Relaxed point defects in InBiF6 (Pmc21)

Each is one defect in a periodic cell, named by the atoms that it adds and removes. Nearby atoms may have rearranged, and its site needn't be the most stable one. Unless it was free, the lattice is the bulk crystal's, which may come from another functional.

One interstitial H atom (Bi8F48HIn8, charge +1), loosely relaxed in r2SCAN+rVV10:
65
Lattice="0 9.4559 0 -6.8771 4.7279 -6.0839 -6.8771 4.7279 6.0839" pbc="T T T"
F -6.807 12.342 -5.861
F -6.907 7.53 -5.737
F -5.709 5.309 -4.495
F -4.82 7.72 -4.062
F -8.983 12.343 -4.076
F -4.851 12.325 -4.053
F -8.92 7.652 -4.006
In -6.898 8.62 -3.892
In -6.938 12.985 -3.868
H -6.16 5.992 -3.723
F -6.768 6.575 -2.909
F -6.906 11.152 -2.841
Bi -3.456 3.395 -2.246
Bi -10.332 8.142 -2.201
Bi -3.45 8.124 -2.225
Bi -10.379 12.799 -2.241
F -5.678 9.012 -2.06
F -8.103 13.754 -2.134
F -5.713 4.255 -2.039
F -8.088 9.009 -2.04
F -2.102 1.85 -1.056
F -8.907 6.54 -1.068
F -4.856 6.515 -1.05
F -11.667 15.988 -1.073
F -2.064 6.589 -1.012
F -8.929 11.265 -1.026
F -4.814 11.264 -1.019
F -11.773 11.183 -0.9
In -6.898 5.683 -0.809
In -6.858 10.448 -0.815
F -3.437 3.987 -0.072
F -3.467 8.755 -0.069
F -10.316 13.441 -0.084
F -10.436 8.784 -0.029
F -6.886 7.544 0.25
F -6.883 12.289 0.263
Bi -3.48 6.075 0.78
Bi -3.439 10.842 0.817
Bi -10.224 10.89 0.832
Bi -10.313 15.541 0.788
F -1.228 5.184 0.919
F -1.143 9.813 0.853
F -8.106 9.859 0.948
F -12.554 14.63 0.892
F -5.67 5.116 0.962
F -5.67 9.869 0.971
F -8.104 14.58 0.951
F -8.974 7.645 2.006
F -4.826 7.63 2.002
F -8.936 12.386 2.025
F -4.787 12.364 2.043
In -6.893 8.441 2.182
In -6.867 13.167 2.202
F -3.437 10.106 2.936
F -10.35 14.912 2.937
F -3.457 5.483 2.968
F -10.291 10.227 2.992
F -6.884 6.609 3.246
F -6.882 11.329 3.263
F -5.7 4.326 3.998
F -5.675 9.013 3.997
F -8.095 9.05 3.982
F -8.12 13.795 3.965
In -6.958 5.797 5.171
In -6.881 10.505 5.193

One interstitial H atom (Bi8F48HIn8, charge -1), loosely relaxed in r2SCAN+rVV10:
65
Lattice="0 9.4559 0 -6.8771 4.7279 -6.0839 -6.8771 4.7279 6.0839" pbc="T T T"
F -6.879 12.397 -5.86
F -6.883 7.336 -5.587
F -8.179 9.946 -4.682
F -5.566 9.95 -4.643
F -8.957 12.377 -4.087
F -4.798 12.382 -4.088
F -8.954 7.615 -4.016
F -4.804 7.608 -4.013
In -6.879 13.175 -3.87
In -6.879 8.481 -3.814
F -6.881 6.64 -2.737
F -6.879 11.403 -2.716
Bi -3.379 3.362 -2.305
Bi -10.377 12.819 -2.312
Bi -10.277 8.078 -2.188
Bi -3.48 8.083 -2.183
F -5.659 4.329 -2.099
F -8.096 13.783 -2.095
F -8.099 9.048 -2
F -5.655 9.044 -1.995
F -2.013 1.856 -1.018
F -8.973 6.528 -0.993
F -4.783 6.526 -0.996
F -2.1 6.547 -1.004
F -11.746 11.314 -1.02
F -8.956 11.323 -1.015
F -4.801 11.321 -1.017
F -11.652 16.009 -1.002
In -6.879 5.706 -0.858
In -6.878 10.503 -0.82
F -3.343 3.955 -0.111
F -10.335 8.788 -0.081
F -3.417 8.785 -0.079
F -10.422 13.413 -0.113
F -6.879 7.544 0.187
F -6.878 12.317 0.283
Bi -10.331 10.867 0.795
Bi -3.426 10.866 0.795
F -5.664 5.11 0.932
Bi -3.382 5.999 0.868
F -8.1 9.858 0.908
F -5.656 9.856 0.902
F -8.092 14.567 0.934
Bi -10.378 15.455 0.869
F -12.523 9.836 0.973
F -1.234 9.835 0.976
F -8.972 7.535 1.903
F -4.784 7.528 1.899
F -8.975 12.406 2.023
F -4.786 12.401 2.025
In -6.88 8.366 2.088
In -6.878 13.236 2.199
F -10.37 10.188 2.941
F -3.375 10.192 2.944
F -3.498 5.475 3.05
F -10.251 14.935 3.054
F -6.883 11.426 3.25
F -6.879 6.558 3.283
F -8.177 9.049 3.632
F -5.571 9.057 3.603
F -5.663 4.302 4.023
F -8.091 13.757 4.026
In -6.884 10.609 5.167
In -6.879 5.687 5.262
H -6.808 9.045 5.654
